Relaxed structures: amorphous Ge18Ga10Te57S15

A learned potential made each cell by melting and quenching, and DFT then relaxed it at 0 K.

A cell of the glass, with its volume free (10 Ga, 18 Ge, 15 S and 57 Te atoms), relaxed in r2SCAN+rVV10:
100
Lattice="14.7046 0 0 0 14.7046 0 0 0 14.7046" pbc="T T T"
Te 10.077 2.741 0.29
Te 0.525 5.637 0.313
Ga 14.464 8.122 0.543
Ge 3.965 0.698 0.647
Te 1.632 14.259 0.626
Te 11.896 8.526 0.75
Te 12.366 14.332 0.74
Te 10.828 5.398 0.887
Te 8.164 8.195 1.35
Te 7.734 2.145 1.806
Te 4.292 6.618 1.762
Te 14.302 11.663 1.839
Te 9.935 13.452 1.802
Te 4.559 11.353 2.024
Te 12.85 1.953 2.16
Te 1.258 9.428 2.238
Te 11.949 10.52 2.782
Te 1.937 2.861 2.859
Te 5.147 0.728 2.984
Te 6.636 12.892 2.96
Ge 6.514 7.117 3.088
Te 8.419 10.323 3.166
Ge 10.701 0.341 3.979
Te 0.034 1.248 4.126
Te 1.375 6.649 4.429
Te 7.032 4.982 4.499
Te 3.03 4.409 4.847
Te 12.349 5.172 4.833
Te 10.473 7.213 4.817
Te 12.317 13.076 4.943
Te 6.751 8.934 4.99
Te 8.247 0.387 5.289
Ge 10.346 3.33 5.314
Te 3.157 10.171 5.419
Te 13.886 9.404 5.506
Te 1.159 12.104 5.54
Te 2.879 14.302 5.477
Ga 8.53 6.074 6.346
S 9.91 10.315 6.425
Ge 11.561 8.827 6.645
Te 12.02 1.691 6.65
Ge 1.318 8.128 6.694
Te 5.295 11.413 6.847
Ga 10.902 12.288 6.942
S 10.014 4.577 7.404
Te 14.603 5.409 7.518
Te 4.059 6.451 7.508
Te 8.694 13.718 7.637
S 6.656 3.49 7.888
Te 4.058 13.632 7.895
Ge 10.187 1.103 8.384
Te 7.738 7.441 8.401
Te 0.153 0.059 8.458
Ge 8.747 3.174 8.693
Ge 6.109 5.496 8.835
S 12.194 11.739 8.778
Ge 2.155 5.298 8.9
Te 2.775 2.779 8.96
Te 11.499 7.931 9.081
Te 2.034 11.169 9.393
Te 14.517 9.3 9.676
S 8.542 10.776 9.722
Te 13.389 4.232 9.806
Ge 0.402 2.232 9.884
Ga 13.057 13.632 9.876
Ga 10.726 10.329 10.058
S 5.641 12.673 10.598
Te 11.03 0.314 10.726
S 6.307 1.352 10.79
S 5.301 9.066 11.031
Ga 4.112 10.968 10.952
Te 9.189 3.817 11.19
Te 5.272 4.79 11.24
Te 2.363 6.09 11.435
S 2.775 0.072 11.475
Ga 7.42 9.769 11.46
Ge 0.094 7.417 11.616
Ge 8.19 13.284 11.551
Ga 5.002 14.502 11.775
Ga 13.57 10.34 11.965
Te 12.292 6.836 12.239
Te 8.616 7.59 12.215
S 11.342 10.507 12.216
Te 14.089 12.876 12.341
Ge 7.715 1.996 12.41
Te 0.475 1.877 12.496
Te 12.595 2.818 12.71
Ge 6.411 6.501 12.935
Ge 1.966 13.28 12.902
S 3.252 11.391 13.146
S 0.444 9.108 13.181
S 8.653 0.188 13.269
Te 7.703 11.36 13.573
Ge 12.912 5.069 14.045
Te 4.618 8.021 14.133
S 5.5 14.302 14.071
Te 3.939 3.065 14.311
Ga 5.245 11.976 14.339
Ge 6.566 3.105 14.37
S 7.29 5.223 14.567

A cell of the glass, with its volume free (10 Ga, 18 Ge, 15 S and 57 Te atoms), relaxed in r2SCAN+rVV10:
100
Lattice="14.9088 0 0 0 14.9088 0 0 0 14.9088" pbc="T T T"
Te 6.026 11.649 0.082
Te 3.574 7.802 0.305
S 14.82 6.678 0.417
Ge 2.438 14.399 0.354
Te 7.231 5.842 0.501
Te 12.079 9.807 0.718
Te 11.297 14.093 0.724
Te 2.069 3.774 0.843
S 11.253 5.835 0.784
Te 5.799 1.947 0.917
S 0.346 14.406 1.123
Ge 3.792 10.675 1.205
S 9.617 2.773 1.276
Ge 9.353 7.017 1.307
Ga 12.906 7.412 1.28
Te 13.51 2.66 1.442
Ge 7.438 9.802 1.44
Ge 1.317 7.792 1.752
Ga 7.548 3.642 1.871
Ga 11.438 3.966 2.169
Te 0.443 10.255 2.242
Ga 9.808 0.653 2.281
Te 4.198 13.426 2.251
Ge 3.967 3.059 2.409
S 9.084 10.885 2.629
Te 7.463 14.668 2.839
S 4.722 5.022 3.202
S 8.985 7.404 3.45
Ga 0.26 14.788 3.37
Te 5.508 9.281 3.475
S 12.792 7.712 3.597
Te 13.197 13.091 3.843
Ge 8.207 12.435 3.905
Te 1.664 6.295 3.963
S 10.98 1.264 4.177
S 7.629 3.404 4.176
Ge 2.9 1.971 4.43
Te 0.28 2.289 4.438
S 11.339 4.582 4.41
Te 2.661 14.212 4.478
Ga 10.844 6.875 4.572
Te 5.745 11.672 4.716
Ga 9.724 3.03 5.02
Ge 14.495 7.392 5.081
Ga 5.725 4.439 5.173
Ga 11.561 14.285 5.451
Te 0.15 9.812 5.8
Te 12.279 10.621 5.756
Te 9.673 12.548 6.08
Te 4.187 2.789 6.521
Te 3.524 8.041 6.542
Te 6.385 6.314 6.834
Te 11.024 8.217 6.806
Te 13.586 6.033 7.214
S 12.235 0.495 7.307
Te 1.098 4.619 7.278
S 0.764 14.211 7.278
Te 9.588 2.866 7.588
Te 8.981 5.609 7.626
Te 7.27 10.311 7.581
Ge 7.377 1.001 7.697
Te 4.843 13.906 7.923
Ge 2.351 6.608 8.423
Te 4.761 9.692 8.47
Ge 13.752 14.265 8.476
Ge 14.073 8.526 8.671
Ge 2.378 13.785 8.812
Te 13.131 11.765 9.059
Te 8.648 13.962 9.304
Te 8.885 9.23 9.626
Te 6.482 2.553 9.694
S 3.949 5.687 9.676
S 1.066 7.746 9.834
Te 2.227 11.393 9.798
Ge 4.925 0.527 10.11
Te 2.359 0.991 10.346
Ge 10.282 1.024 10.28
Te 13.851 0.935 10.587
Te 11.086 4.665 10.655
Te 12.409 8.558 10.907
Te 14.882 12.017 11.243
Te 6.846 6.216 11.287
Te 11.851 14.082 11.676
Ge 3.085 5.582 11.766
Te 7.581 10.341 11.77
Ga 7.881 14.131 11.851
Te 12.961 6.158 12.031
Te 1 4.034 12.127
Te 5.339 14.076 12.26
Te 9.149 5.495 12.576
Te 8.784 1.596 12.666
Te 5.197 4.406 12.747
Te 2.501 8.004 12.675
Te 9.288 12.236 12.995
Te 2.538 2.079 13.567
Ge 11.109 0.806 13.656
Te 12.735 2.85 13.711
Te 2.551 12.033 13.897
Te 0.072 10.779 14.421
Te 9.735 8.94 14.467

A cell of the glass, with its volume free (10 Ga, 18 Ge, 15 S and 57 Te atoms), relaxed in r2SCAN+rVV10:
100
Lattice="14.8532 0 0 0 14.8532 0 0 0 14.8532" pbc="T T T"
Te 6.379 11.773 0.036
Te 14.726 13.889 0.244
Te 0.842 1.678 0.307
Ga 4.757 13.818 0.276
Te 6.58 1.001 0.671
Ga 8.438 7.987 0.749
Te 9.91 13.852 1.012
Te 10.732 11.195 1.1
Te 10.661 6.665 1.198
Te 9.72 2.367 1.588
S 3.099 13.505 1.716
Te 14.646 6.729 1.772
Te 3.385 9.018 1.957
Te 12.36 2.107 2.35
Te 7.672 9.614 2.654
Te 14.517 10.851 2.816
Ge 14.054 13.636 2.807
Ge 11.669 14.475 2.861
Te 7.395 5.181 2.961
Ge 1.974 7.212 3.163
Ga 6.503 1.108 3.361
Te 2.986 4.843 3.43
S 4.39 1.842 3.716
Te 6.501 13.411 3.797
Te 13.555 5.419 3.926
Ge 3.596 14.054 3.885
Ge 7.435 7.529 4.172
Te 12.358 9.588 4.171
Te 0.48 0.407 4.277
Te 8.756 2.195 4.372
Ga 5.279 5.277 4.605
Te 3.599 11.075 4.745
Ga 1.159 10.508 4.971
Te 10.199 14.692 5.072
S 1.12 8.159 5.24
S 5.524 7.44 5.273
Ge 13.724 7.581 5.303
Te 9.413 8.001 5.821
Ga 4.277 2.052 6.006
Ge 12.665 11.995 6.088
S 5.778 3.742 6.309
Ga 6.211 13.662 6.352
S 0.151 11.756 6.588
Te 1.833 2.524 6.806
Te 1.834 5.28 6.873
S 4.272 14.794 7.002
S 6.36 11.544 7.136
Ga 4.245 10.812 7.29
Te 13.008 14.704 7.327
S 9.237 4.273 7.621
Te 12.95 7.299 7.738
Te 7.783 0.433 7.765
Te 13.305 3.292 7.808
Ge 8.887 6.429 7.838
S 4.156 8.639 7.952
Te 9.401 12.78 7.982
Te 11.597 10.662 8.212
Ge 7.047 3.878 8.51
Ge 14.66 5.428 8.495
S 6.662 6.349 8.461
Ga 0.799 11.231 8.778
S 2.983 12.086 8.899
Te 0.302 0.221 9.148
Ge 11.868 13.15 9.109
S 0.739 9.035 9.234
Ge 5.41 14.676 9.236
Ge 2.885 8.721 9.767
Te 11.711 2.918 9.965
Te 9.748 7.721 9.989
Te 4.083 2.059 10.096
Te 14.396 12.727 10.549
Te 6.255 11.173 10.554
Te 3.05 6.261 10.717
Ga 7.388 6.646 10.672
Ge 3.675 10.834 10.781
Te 10.443 14.323 10.99
Te 0.367 5.828 11.07
S 7.595 4.546 11.42
Te 11.526 5.847 11.718
Te 12.795 10.259 11.823
Te 7.289 0.266 11.909
Ge 13.377 1.978 11.915
Te 9.666 11.747 12.118
Ge 4.898 1.221 12.387
Te 1.098 1.682 12.441
Te 6.209 8.201 12.544
Ge 7.182 12.546 12.57
Te 2.443 11.457 12.988
Te 12.396 14.619 12.995
Te 8.948 8.91 13.139
S 3.736 14.312 13.113
Ge 8.933 5.243 13.187
Te 1.041 9.105 13.206
Te 10.01 2.667 13.374
Te 12.527 3.831 13.741
Te 11.905 7.844 13.816
Te 4.981 2.93 14.369
Te 2.947 7.525 14.509
Te 13.126 10.934 14.519
Te 6.492 6.382 14.831

A cell of the glass, with its volume free (10 Ga, 18 Ge, 15 S and 57 Te atoms), relaxed in r2SCAN+rVV10:
100
Lattice="14.7786 0 0 0 14.7786 0 0 0 14.7786" pbc="T T T"
Te 11.476 12.364 0.166
Te 4.809 5.52 0.419
Te 12.952 0.595 0.601
S 8.479 6.4 0.721
Ge 2.174 6.775 0.746
Te 5.722 12.344 0.897
Te 3.609 1.369 0.96
Te 14.004 11.352 0.983
Ga 0.326 13.862 1.019
Te 2.653 9.822 1.13
Te 9.315 0.389 1.924
Te 14.121 7.63 2.167
Te 0.527 3.224 2.378
Te 13.148 5.067 2.515
S 5.92 8.845 2.638
Ga 4.526 10.797 2.642
Ga 8.654 6.068 2.985
Te 3.033 5.552 3.144
S 1.153 13.99 3.186
Te 9.978 3.944 3.464
Te 11.599 0.322 3.616
S 9.556 8.134 3.564
S 8.279 11.539 3.602
Te 7.612 1.682 3.654
S 11.765 10.961 3.709
Ga 4.817 7.287 3.969
Ga 7.653 9.421 4.026
Te 6.011 14.225 4.231
S 6.68 5.764 4.304
S 0.565 10.18 4.32
Ga 1.749 12.054 4.478
S 3.976 11.662 4.624
Ge 14.457 0.175 4.883
Te 3.674 1.518 4.887
Ge 10.077 11.673 4.91
Te 0.977 2.524 5.343
Te 1.404 6.365 5.28
Ga 13.276 10.248 5.278
Ga 10.572 8.093 5.695
S 12.77 8.106 5.862
Te 10.358 14.094 5.872
Ga 10.411 4.233 6.029
Te 12.971 4.578 5.985
Te 3.592 7.986 6.1
Ge 7.234 6.578 6.374
Te 6.58 9.112 6.445
Te 1.107 13.421 6.701
Te 7.136 13.708 6.743
S 9.475 6.329 6.806
Ge 3.217 0.12 7.03
Te 6.859 2.682 7.057
Te 9.581 10.157 7.125
S 13.357 11.684 7.086
Te 9.531 2.545 7.818
Te 6.013 5.083 8.136
Te 4.769 13.124 8.103
Te 13.069 1.332 8.393
Ge 13.411 3.906 8.442
Ge 11.645 11.222 8.373
Te 2.558 1.834 8.912
Te 1.251 9.272 8.898
Te 0.916 4.878 9.234
Te 10.374 13.355 9.279
Te 14.135 7.224 9.624
Te 11.538 5.133 9.788
Te 5.19 8.079 9.753
Ge 0.348 0.862 9.893
Te 0.414 13.084 10.118
Te 6.699 0.96 10.426
S 7.185 11.389 10.358
Te 12.592 9.974 10.462
Ge 2.994 9.08 10.831
S 9.068 8.245 11.04
Ga 7.017 9.292 11.201
Ge 9.152 11.995 11.165
Te 3.95 3.492 11.839
Te 7.96 5.194 11.775
Ge 10.345 9.902 11.778
S 0.192 1.957 11.852
Te 3.278 11.451 11.948
Te 11.005 2.128 12.046
Ge 6.538 2.992 12.095
Te 13.222 13.108 12.09
Te 12.572 6.138 12.205
Te 2.208 7.216 12.418
Ge 4.895 6.496 12.456
Te 6.226 14.181 12.625
Ge 13.223 0.834 12.741
Te 8.869 13.59 13.207
Te 14.668 9.877 13.497
Te 6.272 8.796 13.689
Te 11.308 3.93 14.092
Ge 4.454 10.636 14.144
Te 2.282 14.345 14.145
Ge 8.669 4.564 14.221
Ge 3.283 3.583 14.345
Te 0.812 4.356 14.382
Ge 13.093 7.919 14.421
Te 10.697 9.579 14.42
Te 7.23 2.375 14.542

A cell of the glass, with its volume free (10 Ga, 18 Ge, 15 S and 57 Te atoms), relaxed in r2SCAN+rVV10:
100
Lattice="14.8508 0 0 0 14.8508 0 0 0 14.8508" pbc="T T T"
Te 3.152 0.971 0.058
Te 7.227 2.075 0.297
Ge 10.972 0.854 0.452
Ga 10.285 11.988 0.534
Te 14.418 12.306 0.502
Ga 13.949 3.695 0.692
Te 7.658 11.454 0.689
Te 2.472 6.725 1.011
Te 6.485 8.524 1.059
S 12.206 5.084 1.183
Te 5.107 5.905 1.338
Te 13.261 1.315 1.671
Te 4.305 10.038 1.817
Te 1.414 4.273 1.981
Te 8.988 1.072 2.148
S 9.94 8.706 2.219
S 8.152 5.297 2.26
Ge 13.185 11.685 2.707
S 10.973 12.211 2.76
Te 13.555 9.115 3.237
Te 5.543 0.176 3.422
Ga 8.943 7.088 3.444
Te 7.429 11.818 3.432
Te 2.02 11.814 3.475
Ge 7.254 3.656 3.589
Ga 9.61 10.41 3.612
Te 1.547 1.233 3.733
Te 4.613 4.647 4.025
Ge 3.962 2.04 4.413
S 10.92 6.281 4.473
Te 14.208 13.236 4.541
Te 12.735 2.87 4.667
Te 2.253 7.937 4.662
Ge 0.131 6.192 4.851
S 7.397 7.703 4.956
Ga 11.916 8.243 5.209
Ge 0.398 9.88 5.328
Ge 0.286 2.467 5.671
Ge 3.247 12.31 5.693
S 10.396 9.938 5.758
Ge 5.064 14.054 5.787
Te 11.962 14.126 5.948
Te 9.045 1.585 6.155
S 4.508 10.421 6.168
Te 7.899 4.122 6.314
Te 1.655 4.53 6.332
Ga 10.193 5.429 6.479
Ga 8.695 8.508 6.549
S 6.894 13.116 6.712
Te 13.759 7.699 6.913
Te 4.232 1.411 6.964
Ga 3.264 8.559 7.015
Te 12.227 3.89 7.253
S 14.752 1.19 7.494
Te 5.103 6.759 7.48
Te 1.612 12.93 7.618
Ga 5.921 11.346 7.751
S 9.905 7.149 7.937
Te 12.663 12.411 8.015
S 7.569 9.734 8.225
Te 10.672 1.651 8.38
Te 10.198 11.669 8.894
Te 1.718 8.934 9.062
Ge 6.311 8.084 9.307
Te 6.604 0.64 9.394
Ge 0.437 2.072 9.527
Ge 2.461 11.37 9.508
Te 3.1 5.003 9.842
Te 0.368 4.721 9.919
Te 4.935 11.791 10.1
Te 8.178 6.386 10.24
Te 2.567 0.892 10.491
Te 6.356 3.09 10.525
Te 11.757 4.581 10.643
Te 10.258 13.883 10.582
Te 13.305 0.808 10.701
Te 11.698 8.579 10.856
Ge 3.824 2.99 11.302
Te 13.879 10.799 11.312
Te 1.259 12.515 11.528
Te 7.723 14.093 11.526
Ge 5.774 8.66 11.717
Ga 9.401 8.148 12.009
Ge 12.679 6.496 12.08
Te 7.809 10.215 12.147
Ge 12.653 2.732 12.325
Te 6.308 6.16 12.398
Te 0.383 6.723 12.491
Te 3.353 8.973 12.67
Te 10.349 2.509 13.4
S 14.502 3.285 13.373
Te 3.296 3.488 13.789
Ge 13.276 10.548 13.838
Te 5.615 0.027 14.163
Te 9.354 6.694 14.16
S 11.123 10.229 14.219
Te 3.457 11.175 14.245
S 10.923 13.779 14.181
Ge 11.895 6.519 14.407
Te 14.26 8.193 14.702

A cell of the glass, with its volume free (10 Ga, 18 Ge, 15 S and 57 Te atoms), relaxed in r2SCAN+rVV10:
100
Lattice="14.7685 0 0 0 14.7685 0 0 0 14.7685" pbc="T T T"
Te 3.744 5.284 0.128
Te 1.393 7.446 0.493
Ge 1.855 3.562 0.759
Ge 10.544 12.748 0.794
Te 1.96 12.989 0.774
Te 6.637 14.519 0.927
S 8.781 2.966 1.292
Te 8.204 9.387 1.397
Ge 6.598 2.384 1.473
Te 13.653 0.771 1.812
Ge 14.422 4.308 1.823
Te 10.265 6.356 1.995
Te 6.068 6.115 2.225
Te 10.604 10.382 2.222
Ge 1.364 0.076 2.495
Te 14.141 6.905 2.525
S 3.081 8.931 2.478
Te 6.32 11.133 2.48
Te 2.964 2.121 2.603
S 0.196 11.131 3.082
Ge 5.754 3.563 3.665
Ge 8.274 6.496 3.659
Ga 4.133 7.299 3.658
Te 13.632 2.781 3.803
S 2.744 5.499 4.007
Te 12.151 13.759 4.039
Te 8.579 14.655 3.996
Ga 1.935 10.094 4.071
Te 5.876 0.281 4.368
Te 11.817 5.942 4.401
Ge 8.62 11.666 4.47
Te 8.38 3.954 4.635
Ga 14.551 12.707 4.642
S 1.319 14.388 4.643
Ge 0.931 6.512 4.731
Ga 5.457 10.528 4.927
S 3.468 11.703 4.861
Te 11.522 8.432 5.549
Te 8.585 8.289 5.599
Te 5.312 8.113 5.827
Te 1.089 8.649 6.081
Te 14.286 5.008 6.278
S 6.937 11.624 6.34
Te 10.777 12.466 6.349
Te 1.689 2.733 6.452
Ge 9.368 14.724 6.59
Ga 6.042 13.719 6.67
Te 4.853 4.681 6.751
Ga 2.932 12.121 7.095
Te 7.525 4.59 7.242
Te 0.229 12.231 7.242
Te 10.983 1.94 7.447
Te 13.253 0.086 7.599
Ge 4.012 2.272 7.555
S 4.137 13.849 7.843
S 7.597 0.093 7.877
Ge 12.914 10.175 8.203
S 3.058 10.192 8.314
Ge 0.229 1.838 8.454
Te 10.079 9.869 9.099
Te 10.51 5.674 9.217
Te 13.785 3.895 9.446
Te 13.918 7.974 9.404
Te 6.319 9.042 9.499
Te 1.789 0.557 10.083
Ga 10.439 1.483 10.076
S 6.519 5.012 10.106
Te 3.756 2.454 10.176
Ge 11.483 7.926 10.21
Ge 4.155 10.407 10.2
S 9.986 14.05 10.315
Te 12.696 11.893 10.371
S 8.448 2.496 10.533
Ge 8.66 4.697 10.767
Te 2.962 6.572 10.893
Ga 5.549 6.879 10.915
S 4.41 12.45 11.048
Te 0.558 12.201 11.298
Te 12.461 2.453 11.458
Te 8.422 9.002 11.45
Ge 2.971 8.98 11.816
Ga 9.506 14.06 12.487
Ga 11.665 10.993 12.698
Te 11.232 8.395 12.832
Te 6.923 14.696 12.895
Te 0.91 10.051 13.014
Te 5.723 11.986 13.047
Te 13.193 14.368 12.996
Te 9.22 5.351 13.196
Te 0.087 5.717 13.281
Te 6.642 7.414 13.318
Te 1.408 2.163 13.378
S 9.645 11.936 13.404
Ge 8.369 2.894 13.801
Te 3.145 0.078 13.866
Te 5.495 3.218 13.943
Te 4.521 9.222 13.929
Te 10.921 0.917 13.996
Te 12.713 4.646 14.65
Te 13.074 12.041 14.691
